Relaxed structures from a DFT study of the Σ25 (710)[001] symmetric tilt grain boundary in fcc Ir

They can include metastable forms and reference structures, such as a clean host or a free molecule. Learned potentials proposed many of the starting structures, and made any amorphous part.

One form of the boundary (Ir84), relaxed in r2SCAN:
84
Lattice="3.845 0 0 0 13.5941 0 0 0 23.5241" pbc="T T T"
Ir 0 7.877 0.202
Ir 1.922 5.949 0.509
Ir 0 4.033 0.873
Ir 1.922 2.155 1.15
Ir 0 0.299 1.331
Ir 1.922 11.97 1.537
Ir 0 10.044 1.759
Ir 1.922 8.129 2.079
Ir 0 6.213 2.386
Ir 1.922 4.299 2.758
Ir 0 2.479 3.191
Ir 1.922 0.583 3.311
Ir 0 12.266 3.386
Ir 1.922 10.27 3.593
Ir 0 8.346 3.949
Ir 1.922 6.45 4.124
Ir 1.922 2.769 5.151
Ir 0 0.75 5.287
Ir 0 10.566 5.3
Ir 1.922 12.383 5.291
Ir 0 4.671 5.888
Ir 1.922 6.579 6.477
Ir 0 8.402 6.658
Ir 1.922 10.32 7.011
Ir 0 12.291 7.197
Ir 1.922 0.59 7.275
Ir 0 2.474 7.429
Ir 1.922 4.335 7.768
Ir 0 6.244 8.196
Ir 1.922 8.184 8.543
Ir 0 10.077 8.84
Ir 1.922 12.006 9.063
Ir 0 0.34 9.247
Ir 1.922 2.205 9.419
Ir 0 4.069 9.748
Ir 1.922 5.965 10.071
Ir 0 7.897 10.391
Ir 1.922 9.83 10.744
Ir 0 11.713 10.959
Ir 1.922 0.025 11.168
Ir 0 1.915 11.392
Ir 1.922 3.804 11.64
Ir 0 5.717 11.964
Ir 1.922 7.645 12.271
Ir 0 9.561 12.635
Ir 1.922 11.439 12.912
Ir 0 13.295 13.093
Ir 1.922 1.624 13.299
Ir 0 3.55 13.521
Ir 1.922 5.465 13.841
Ir 0 7.381 14.148
Ir 1.922 9.296 14.52
Ir 0 11.115 14.953
Ir 0 1.328 15.148
Ir 1.922 13.011 15.073
Ir 1.922 3.324 15.355
Ir 0 5.248 15.711
Ir 1.922 7.144 15.887
Ir 1.922 10.825 16.913
Ir 0 12.845 17.049
Ir 1.922 1.212 17.053
Ir 0 3.028 17.062
Ir 0 8.923 17.65
Ir 1.922 7.015 18.239
Ir 0 5.192 18.42
Ir 1.922 3.274 18.773
Ir 0 1.303 18.959
Ir 1.922 13.004 19.037
Ir 0 11.12 19.191
Ir 1.922 9.259 19.53
Ir 0 7.35 19.958
Ir 1.922 5.41 20.305
Ir 0 3.517 20.603
Ir 1.922 1.588 20.825
Ir 0 13.254 21.009
Ir 1.922 11.389 21.181
Ir 0 9.525 21.51
Ir 1.922 7.629 21.833
Ir 0 5.697 22.153
Ir 1.922 3.764 22.506
Ir 0 1.881 22.721
Ir 1.922 13.569 22.93
Ir 0 11.679 23.154
Ir 1.922 9.79 23.402

One form of the boundary (Ir174), relaxed in r2SCAN:
174
Lattice="7.69 0 0 0 13.5941 0 0 0 24.3555" pbc="T T T"
Ir 3.865 5.706 0.081
Ir 7.67 5.706 0.081
Ir 1.922 3.792 0.336
Ir 5.767 3.791 0.331
Ir 3.85 1.92 0.62
Ir 7.685 1.92 0.62
Ir 1.922 0.048 0.877
Ir 5.767 0.014 0.94
Ir 0.003 11.723 1.144
Ir 3.842 11.723 1.144
Ir 1.922 9.838 1.419
Ir 5.767 9.835 1.412
Ir 0.02 7.937 1.675
Ir 3.825 7.937 1.675
Ir 1.922 5.991 1.934
Ir 5.767 5.996 1.948
Ir 3.849 4.06 2.242
Ir 7.686 4.06 2.242
Ir 1.922 2.17 2.555
Ir 5.767 2.182 2.571
Ir 0 0.312 2.841
Ir 3.845 0.312 2.841
Ir 5.767 12.023 3.108
Ir 1.922 12.056 3.063
Ir 3.855 10.109 3.308
Ir 7.679 10.109 3.308
Ir 5.767 8.189 3.537
Ir 1.922 8.188 3.562
Ir 3.85 6.291 3.809
Ir 7.685 6.291 3.809
Ir 1.922 4.345 4.096
Ir 5.767 4.352 4.129
Ir 0.005 2.427 4.525
Ir 3.84 2.427 4.525
Ir 1.922 0.587 4.849
Ir 5.767 0.575 4.863
Ir 3.847 12.293 5.014
Ir 7.688 12.293 5.014
Ir 1.922 10.431 5.092
Ir 5.767 10.351 5.191
Ir 3.947 8.394 5.474
Ir 7.588 8.394 5.474
Ir 1.922 6.485 5.647
Ir 5.767 6.534 5.667
Ir 0.008 4.656 5.808
Ir 3.837 4.656 5.808
Ir 1.922 2.74 6.442
Ir 5.767 2.762 6.42
Ir 1.922 8.716 6.979
Ir 0.023 10.522 6.979
Ir 3.822 10.522 6.979
Ir 5.767 12.431 6.98
Ir 1.922 12.46 6.977
Ir 0.002 0.842 7.123
Ir 3.843 0.842 7.123
Ir 0.013 4.507 8.131
Ir 3.832 4.507 8.131
Ir 1.922 6.409 8.266
Ir 5.767 6.447 8.266
Ir 3.961 8.338 8.448
Ir 7.574 8.338 8.448
Ir 5.767 10.315 8.759
Ir 1.922 10.414 8.869
Ir 3.849 12.279 8.951
Ir 7.686 12.279 8.951
Ir 1.922 0.586 9.074
Ir 5.767 0.566 9.067
Ir 0.002 2.37 9.5
Ir 3.843 2.37 9.5
Ir 5.767 4.29 9.816
Ir 1.922 4.296 9.853
Ir 3.847 6.23 10.103
Ir 7.687 6.23 10.103
Ir 1.922 8.139 10.362
Ir 5.767 8.14 10.391
Ir 3.855 10.061 10.628
Ir 7.68 10.061 10.628
Ir 1.922 12.018 10.902
Ir 5.767 11.979 10.858
Ir 3.848 0.253 11.142
Ir 7.687 0.253 11.142
Ir 1.922 2.115 11.389
Ir 5.767 2.127 11.377
Ir 3.849 4.017 11.704
Ir 7.686 4.017 11.704
Ir 1.922 5.949 11.99
Ir 5.767 5.952 11.977
Ir 0.02 7.888 12.259
Ir 3.825 7.888 12.259
Ir 1.922 9.803 12.508
Ir 5.767 9.802 12.514
Ir 0.005 11.674 12.798
Ir 3.84 11.674 12.798
Ir 5.767 13.546 13.055
Ir 1.922 13.58 13.117
Ir 3.848 1.871 13.321
Ir 7.687 1.871 13.321
Ir 1.922 3.759 13.589
Ir 5.767 3.756 13.597
Ir 3.865 5.657 13.853
Ir 7.67 5.657 13.853
Ir 1.922 7.598 14.126
Ir 5.767 7.604 14.112
Ir 0.004 9.534 14.419
Ir 3.841 9.534 14.419
Ir 1.922 11.412 14.749
Ir 5.767 11.424 14.733
Ir 0 13.282 15.019
Ir 3.845 13.282 15.019
Ir 5.767 1.538 15.241
Ir 1.922 1.571 15.286
Ir 0.01 3.485 15.486
Ir 3.834 3.485 15.486
Ir 1.922 5.405 15.715
Ir 5.767 5.406 15.74
Ir 0.005 7.303 15.987
Ir 3.84 7.303 15.987
Ir 1.922 9.242 16.307
Ir 5.767 9.249 16.274
Ir 3.85 11.167 16.703
Ir 7.685 11.167 16.703
Ir 1.922 13.019 17.04
Ir 5.767 13.007 17.027
Ir 0.002 1.301 17.192
Ir 3.843 1.301 17.192
Ir 5.767 3.163 17.27
Ir 1.922 3.243 17.369
Ir 0.102 5.2 17.652
Ir 3.743 5.2 17.652
Ir 1.922 7.06 17.844
Ir 5.767 7.109 17.825
Ir 3.853 8.938 17.986
Ir 7.682 8.938 17.986
Ir 1.922 10.832 18.598
Ir 5.767 10.854 18.62
Ir 5.767 1.134 19.154
Ir 1.922 1.163 19.157
Ir 3.868 3.072 19.157
Ir 7.667 3.072 19.157
Ir 5.767 4.878 19.156
Ir 3.847 12.752 19.301
Ir 7.688 12.752 19.301
Ir 3.858 9.087 20.309
Ir 7.677 9.087 20.309
Ir 1.922 7.147 20.444
Ir 5.767 7.185 20.444
Ir 0.116 5.256 20.626
Ir 3.729 5.256 20.626
Ir 1.922 3.279 20.937
Ir 5.767 3.18 21.047
Ir 0.004 1.315 21.129
Ir 3.841 1.315 21.129
Ir 1.922 13.028 21.245
Ir 5.767 13.008 21.252
Ir 3.847 11.224 21.677
Ir 7.688 11.224 21.677
Ir 1.922 9.304 21.993
Ir 5.767 9.298 22.03
Ir 0.002 7.364 22.28
Ir 3.843 7.364 22.28
Ir 5.767 5.455 22.54
Ir 1.922 5.454 22.569
Ir 0.01 3.533 22.806
Ir 3.835 3.533 22.806
Ir 1.922 1.615 23.035
Ir 5.767 1.576 23.079
Ir 0.003 13.341 23.32
Ir 3.842 13.341 23.32
Ir 1.922 11.467 23.555
Ir 5.767 11.479 23.566
Ir 0.004 9.577 23.882
Ir 3.841 9.577 23.882
Ir 1.922 7.642 24.155
Ir 5.767 7.645 24.167

One form of the boundary (Ir88), relaxed in r2SCAN:
88
Lattice="3.845 0 0 0 13.5941 0 0 0 24.6729" pbc="T T T"
Ir 0.961 8.047 0.138
Ir 2.884 6.18 0.429
Ir 0.961 4.293 0.68
Ir 2.884 2.364 0.905
Ir 0.961 0.454 1.179
Ir 2.884 12.172 1.396
Ir 0.961 10.222 1.685
Ir 2.884 8.28 2.107
Ir 0.961 6.445 2.442
Ir 2.884 4.552 2.569
Ir 0.961 2.606 2.751
Ir 2.884 0.655 3.096
Ir 0.961 12.395 3.236
Ir 2.884 10.523 3.357
Ir 0.961 8.626 4.034
Ir 2.884 2.816 4.504
Ir 0.961 4.666 4.524
Ir 2.884 6.658 4.581
Ir 2.884 10.317 5.658
Ir 0.961 12.292 5.749
Ir 2.884 0.586 5.882
Ir 0.961 2.546 6.251
Ir 2.884 4.521 6.458
Ir 0.961 6.417 6.578
Ir 2.884 8.197 7.003
Ir 0.961 10.142 7.334
Ir 2.884 12.073 7.564
Ir 0.961 0.381 7.797
Ir 2.884 2.288 8.091
Ir 0.961 4.217 8.335
Ir 2.884 6.09 8.63
Ir 0.961 7.964 8.889
Ir 2.884 9.855 9.207
Ir 0.961 11.773 9.464
Ir 2.884 0.112 9.709
Ir 0.961 2.031 9.982
Ir 2.884 3.911 10.251
Ir 0.961 5.802 10.524
Ir 2.884 7.709 10.837
Ir 0.961 9.6 11.111
Ir 2.884 11.5 11.345
Ir 0.961 13.395 11.591
Ir 2.884 1.741 11.869
Ir 0.961 3.667 12.149
Ir 2.884 5.547 12.474
Ir 0.961 7.414 12.766
Ir 2.884 9.301 13.017
Ir 0.961 11.23 13.241
Ir 2.884 13.14 13.516
Ir 0.961 1.422 13.733
Ir 2.884 3.372 14.021
Ir 0.961 5.314 14.444
Ir 2.884 7.149 14.779
Ir 0.961 9.042 14.905
Ir 2.884 10.988 15.087
Ir 0.961 12.939 15.433
Ir 2.884 1.199 15.572
Ir 0.961 3.071 15.693
Ir 2.884 4.968 16.371
Ir 0.961 10.778 16.841
Ir 0.961 6.936 16.917
Ir 2.884 8.928 16.861
Ir 0.961 3.277 17.994
Ir 2.884 1.302 18.086
Ir 0.961 13.008 18.218
Ir 2.884 11.048 18.588
Ir 0.961 9.073 18.795
Ir 2.884 7.177 18.915
Ir 0.961 5.397 19.34
Ir 2.884 3.452 19.67
Ir 0.961 1.521 19.901
Ir 2.884 13.213 20.134
Ir 0.961 11.306 20.427
Ir 2.884 9.377 20.672
Ir 0.961 7.504 20.966
Ir 2.884 5.63 21.225
Ir 0.961 3.739 21.544
Ir 2.884 1.821 21.8
Ir 0.961 13.482 22.045
Ir 2.884 11.563 22.319
Ir 0.961 9.683 22.587
Ir 2.884 7.792 22.86
Ir 0.961 5.885 23.173
Ir 2.884 3.994 23.447
Ir 0.961 2.094 23.681
Ir 2.884 0.199 23.927
Ir 0.961 11.853 24.206
Ir 2.884 9.927 24.485

One form of the boundary (Ir88), relaxed in r2SCAN:
88
Lattice="3.845 0 0 0 13.5941 0 0 0 24.7745" pbc="T T T"
Ir 0 8.103 0.143
Ir 1.922 6.198 0.44
Ir 0 4.248 0.783
Ir 1.922 2.322 1.196
Ir 0 0.49 1.527
Ir 1.922 12.196 1.709
Ir 0 10.269 1.861
Ir 1.922 8.347 2.035
Ir 0 6.421 2.292
Ir 1.922 4.558 2.503
Ir 0 2.686 3.258
Ir 1.922 0.728 3.477
Ir 1.922 10.477 3.748
Ir 0 12.406 3.694
Ir 0 8.502 3.867
Ir 1.922 6.651 4.124
Ir 1.922 4.273 4.887
Ir 0 0.899 5.385
Ir 1.922 8.673 5.612
Ir 0 10.506 5.67
Ir 1.922 12.488 5.737
Ir 1.922 2.379 6.484
Ir 0 4.325 6.655
Ir 1.922 6.268 6.812
Ir 0 8.251 7.298
Ir 1.922 10.262 7.586
Ir 0 12.141 7.718
Ir 1.922 0.306 8.092
Ir 0 2.188 8.28
Ir 1.922 4.114 8.527
Ir 0 6.034 8.759
Ir 1.922 7.968 9.104
Ir 0 9.92 9.41
Ir 1.922 11.792 9.747
Ir 0 0.084 9.95
Ir 1.922 1.966 10.208
Ir 0 3.843 10.45
Ir 1.922 5.766 10.647
Ir 0 7.699 10.955
Ir 1.922 9.608 11.307
Ir 0 11.521 11.636
Ir 1.922 13.414 11.886
Ir 0 1.667 12.185
Ir 1.922 3.564 12.352
Ir 0 5.491 12.53
Ir 1.922 7.396 12.827
Ir 0 9.346 13.17
Ir 1.922 11.272 13.583
Ir 0 13.104 13.914
Ir 1.922 1.398 14.096
Ir 0 3.325 14.248
Ir 1.922 5.247 14.422
Ir 0 7.173 14.679
Ir 1.922 9.036 14.89
Ir 0 10.908 15.646
Ir 1.922 12.866 15.864
Ir 0 1.188 16.081
Ir 1.922 3.117 16.135
Ir 0 5.092 16.255
Ir 1.922 6.943 16.511
Ir 1.922 9.321 17.275
Ir 0 12.695 17.772
Ir 1.922 4.921 18
Ir 1.922 1.106 18.124
Ir 0 3.088 18.057
Ir 1.922 11.215 18.871
Ir 0 9.269 19.042
Ir 1.922 7.326 19.199
Ir 0 5.343 19.685
Ir 1.922 3.332 19.973
Ir 0 1.453 20.105
Ir 1.922 13.288 20.479
Ir 0 11.406 20.667
Ir 1.922 9.48 20.914
Ir 0 7.56 21.147
Ir 1.922 5.626 21.491
Ir 0 3.674 21.798
Ir 1.922 1.802 22.135
Ir 0 13.51 22.338
Ir 1.922 11.628 22.595
Ir 0 9.751 22.837
Ir 1.922 7.828 23.034
Ir 0 5.895 23.342
Ir 1.922 3.986 23.694
Ir 0 2.073 24.023
Ir 1.922 0.18 24.273
Ir 0 11.927 24.572
Ir 1.922 10.03 24.74

The cleaved cell (Ir84), relaxed in r2SCAN:
84
Lattice="3.845 0 0 0 13.5941 0 0 0 36.5241" pbc="T T F"
Ir 0.002 10.666 6.973
Ir 1.924 12.493 7.199
Ir 0.002 0.785 7.444
Ir 1.924 2.724 7.703
Ir 0.002 4.634 7.977
Ir 1.924 6.533 8.246
Ir 0.002 8.455 8.457
Ir 1.924 10.306 8.663
Ir 0.002 12.264 9.008
Ir 1.924 0.579 9.256
Ir 0.002 2.456 9.489
Ir 1.924 4.371 9.765
Ir 0.002 6.292 10.03
Ir 1.924 8.194 10.312
Ir 0.002 10.082 10.607
Ir 1.924 11.972 10.898
Ir 0.002 0.279 11.158
Ir 1.924 2.191 11.41
Ir 0.002 4.095 11.694
Ir 1.924 6.003 11.945
Ir 0.002 7.916 12.224
Ir 1.924 9.811 12.557
Ir 0.002 11.69 12.802
Ir 1.924 0.003 13.067
Ir 0.002 1.901 13.329
Ir 1.924 3.817 13.554
Ir 0.002 5.741 13.847
Ir 1.924 7.657 14.141
Ir 0.002 9.559 14.472
Ir 1.924 11.432 14.75
Ir 0.002 13.283 14.976
Ir 1.924 1.621 15.191
Ir 0.002 3.567 15.42
Ir 1.924 5.485 15.727
Ir 0.002 7.401 16.025
Ir 1.924 9.303 16.373
Ir 0.002 11.123 16.793
Ir 1.924 13.011 16.942
Ir 0.002 1.33 17.028
Ir 1.924 3.329 17.244
Ir 0.002 5.261 17.599
Ir 1.924 7.168 17.768
Ir 1.924 10.803 18.729
Ir 1.924 1.196 18.94
Ir 0.002 3.027 18.943
Ir 0.002 12.818 18.929
Ir 0.002 8.936 19.554
Ir 1.924 7.017 20.123
Ir 0.002 5.189 20.318
Ir 1.924 3.277 20.654
Ir 0.002 1.301 20.84
Ir 1.924 12.999 20.918
Ir 0.002 11.119 21.108
Ir 1.924 9.251 21.438
Ir 0.002 7.356 21.845
Ir 1.924 5.413 22.194
Ir 0.002 3.509 22.482
Ir 1.924 1.573 22.695
Ir 0.002 13.242 22.885
Ir 1.924 11.38 23.071
Ir 0.002 9.514 23.406
Ir 1.924 7.617 23.738
Ir 0.002 5.7 24.04
Ir 1.924 3.762 24.372
Ir 0.002 1.866 24.595
Ir 1.924 13.554 24.799
Ir 0.002 11.659 25.044
Ir 1.924 9.775 25.339
Ir 0.002 7.883 25.634
Ir 1.924 5.981 25.928
Ir 0.002 4.071 26.255
Ir 1.924 2.152 26.529
Ir 0.002 0.24 26.742
Ir 1.924 11.931 27.002
Ir 0.002 10.07 27.246
Ir 1.924 8.168 27.506
Ir 0.002 6.195 27.87
Ir 1.924 4.34 28.091
Ir 0.002 2.394 28.299
Ir 1.924 0.486 28.552
Ir 0.002 12.198 28.807
Ir 1.924 10.28 29.06
Ir 0.002 8.396 29.315
Ir 1.924 6.578 29.551

The cleaved cell (Ir84), relaxed in r2SCAN:
84
Lattice="3.845 0 0 0 13.5941 0 0 0 36.5241" pbc="T T F"
Ir 1.924 12.58 6.5
Ir 0.002 0.803 6.73
Ir 1.924 2.7 6.982
Ir 0.002 4.649 7.243
Ir 1.924 6.543 7.518
Ir 0.002 8.445 7.781
Ir 1.924 10.363 7.995
Ir 0.002 12.21 8.195
Ir 1.924 0.576 8.538
Ir 0.002 2.495 8.783
Ir 1.924 4.364 9.026
Ir 0.002 6.295 9.31
Ir 1.924 8.208 9.572
Ir 0.002 10.1 9.841
Ir 1.924 11.984 10.15
Ir 0.002 0.29 10.421
Ir 1.924 2.192 10.672
Ir 0.002 4.114 10.962
Ir 1.924 6.014 11.22
Ir 0.002 7.921 11.497
Ir 1.924 9.82 11.799
Ir 0.002 11.706 12.065
Ir 1.924 0.008 12.329
Ir 0.002 1.899 12.581
Ir 1.924 3.834 12.828
Ir 0.002 5.749 13.12
Ir 1.924 7.671 13.402
Ir 0.002 9.569 13.742
Ir 1.924 11.44 13.999
Ir 0.002 13.284 14.241
Ir 1.924 1.634 14.453
Ir 0.002 3.567 14.679
Ir 1.924 5.499 15.002
Ir 0.002 7.414 15.29
Ir 1.924 9.316 15.625
Ir 0.002 11.125 16.065
Ir 1.924 13.017 16.199
Ir 0.002 1.334 16.286
Ir 1.924 3.341 16.509
Ir 0.002 5.271 16.869
Ir 1.924 7.189 17.034
Ir 1.924 10.808 17.998
Ir 1.924 1.197 18.198
Ir 0.002 3.028 18.206
Ir 0.002 12.821 18.188
Ir 0.002 8.916 18.805
Ir 1.924 7.005 19.388
Ir 0.002 5.186 19.584
Ir 1.924 3.267 19.915
Ir 0.002 1.298 20.098
Ir 1.924 12.996 20.181
Ir 0.002 11.112 20.354
Ir 1.924 9.244 20.693
Ir 0.002 7.351 21.107
Ir 1.924 5.403 21.457
Ir 0.002 3.505 21.743
Ir 1.924 1.555 21.952
Ir 0.002 13.231 22.147
Ir 1.924 11.373 22.326
Ir 0.002 9.513 22.668
Ir 1.924 7.608 22.999
Ir 0.002 5.698 23.306
Ir 1.924 3.76 23.629
Ir 0.002 1.865 23.834
Ir 1.924 13.543 24.069
Ir 0.002 11.644 24.324
Ir 1.924 9.766 24.578
Ir 0.002 7.887 24.903
Ir 1.924 5.979 25.192
Ir 0.002 4.043 25.501
Ir 1.924 2.145 25.778
Ir 0.002 0.235 26
Ir 1.924 11.917 26.251
Ir 0.002 10.055 26.501
Ir 1.924 8.163 26.765
Ir 0.002 6.197 27.12
Ir 1.924 4.336 27.346
Ir 0.002 2.38 27.552
Ir 1.924 0.474 27.8
Ir 0.002 12.218 28.121
Ir 1.924 10.261 28.435
Ir 0.002 8.374 28.618
Ir 1.924 6.554 28.806
Ir 0.002 10.556 30.024
